Relaxed structures: P63/mmc TaS2(0001) on Im-3m Ta(110)

5 cells of TaS2(0001) on 6 of Ta(110), with [1-100] along [1-1-1]; the film is strained by −0.8% and −2.8% in the plane and +1.6% along its normal. The learned potential PET-MAD placed the film on the substrate, for up to three pairs of terminations. DFT then relaxed up to 6 Å on each side of the interface, with the rest of the substrate held and the rest of the film rigid, and the same atoms of each slab alone.

The interface (20 S and 40 Ta atoms), relaxed in r2SCAN+rVV10:
60
Lattice="5.7054 0 0 -2.8527 8.0687 0 0 0 34.56" pbc="T T F"
Ta -0.95 2.687 6.969
Ta 1.902 2.687 6.969
Ta -1.901 5.377 6.969
Ta 0.951 5.377 6.969
Ta -2.852 8.066 6.969
Ta 0.001 8.066 6.969
Ta 0.951 1.344 9.175
Ta 3.804 1.344 9.175
Ta 0 4.034 9.175
Ta 2.853 4.034 9.175
Ta -0.951 6.723 9.175
Ta 1.902 6.723 9.175
Ta 0 0 11.539
Ta 2.853 0 11.539
Ta -0.951 2.69 11.539
Ta 1.902 2.69 11.539
Ta -1.902 5.379 11.539
Ta 0.951 5.379 11.539
Ta 0.95 1.332 13.81
Ta -0.008 4.008 13.845
Ta 2.86 4.071 13.834
Ta 1.913 6.741 13.846
Ta 3.792 1.352 13.863
Ta -0.936 6.715 13.894
Ta 1.877 2.661 15.987
Ta 0.952 5.416 16.024
Ta 0.081 0.024 16.115
Ta 2.928 0.008 16.244
Ta 4.691 2.677 16.223
Ta 3.768 5.398 16.358
S 4.492 0.812 18.177
S -1.279 7.216 18.174
S -1.14 3.978 18.339
S 1.654 2.391 18.415
S 1.648 5.553 18.355
Ta 0.681 0.748 19.932
Ta 3.555 5.598 19.915
Ta 0.682 7.236 19.887
Ta 3.542 2.372 19.968
Ta 0.691 3.985 20.004
S 4.501 0.734 21.471
S 1.655 2.341 21.527
S -1.225 4.002 21.519
S 1.664 5.648 21.48
S -1.191 7.211 21.453
S 2.625 0.773 24.443
S -0.228 2.387 24.443
S 2.625 4.001 24.443
S -0.227 5.614 24.443
S 2.625 7.228 24.443
Ta 0.729 0.773 26.009
Ta 3.582 2.387 26.009
Ta 0.729 4.001 26.009
Ta 3.582 5.614 26.009
Ta 0.729 7.228 26.009
S 2.625 0.772 27.587
S -0.227 2.386 27.587
S 2.625 4 27.587
S -0.227 5.614 27.587
S 2.625 7.227 27.587

The strained slab of P63/mmc TaS2(0001) alone (20 S and 10 Ta atoms), relaxed in r2SCAN+rVV10:
30
Lattice="5.7054 0 0 -2.8527 8.0687 0 0 0 22.4" pbc="T T F"
S 4.517 0.762 6.575
S 1.664 2.376 6.575
S -1.188 3.99 6.575
S 1.664 5.603 6.575
S -1.188 7.217 6.575
Ta 0.702 0.756 8.152
Ta 3.555 2.37 8.152
Ta 0.702 3.984 8.152
Ta 3.555 5.597 8.152
Ta 0.702 7.211 8.152
S 4.518 0.759 9.719
S 1.665 2.373 9.719
S -1.188 3.986 9.719
S 1.665 5.6 9.719
S -1.188 7.214 9.719
S 2.599 0.762 12.691
S -0.253 2.376 12.691
S 2.599 3.989 12.691
S -0.253 5.603 12.691
S 2.599 7.217 12.691
Ta 0.703 0.762 14.257
Ta 3.556 2.376 14.257
Ta 0.703 3.989 14.257
Ta 3.556 5.603 14.257
Ta 0.703 7.217 14.257
S 2.599 0.761 15.835
S -0.253 2.375 15.835
S 2.599 3.988 15.835
S -0.253 5.602 15.835
S 2.599 7.216 15.835
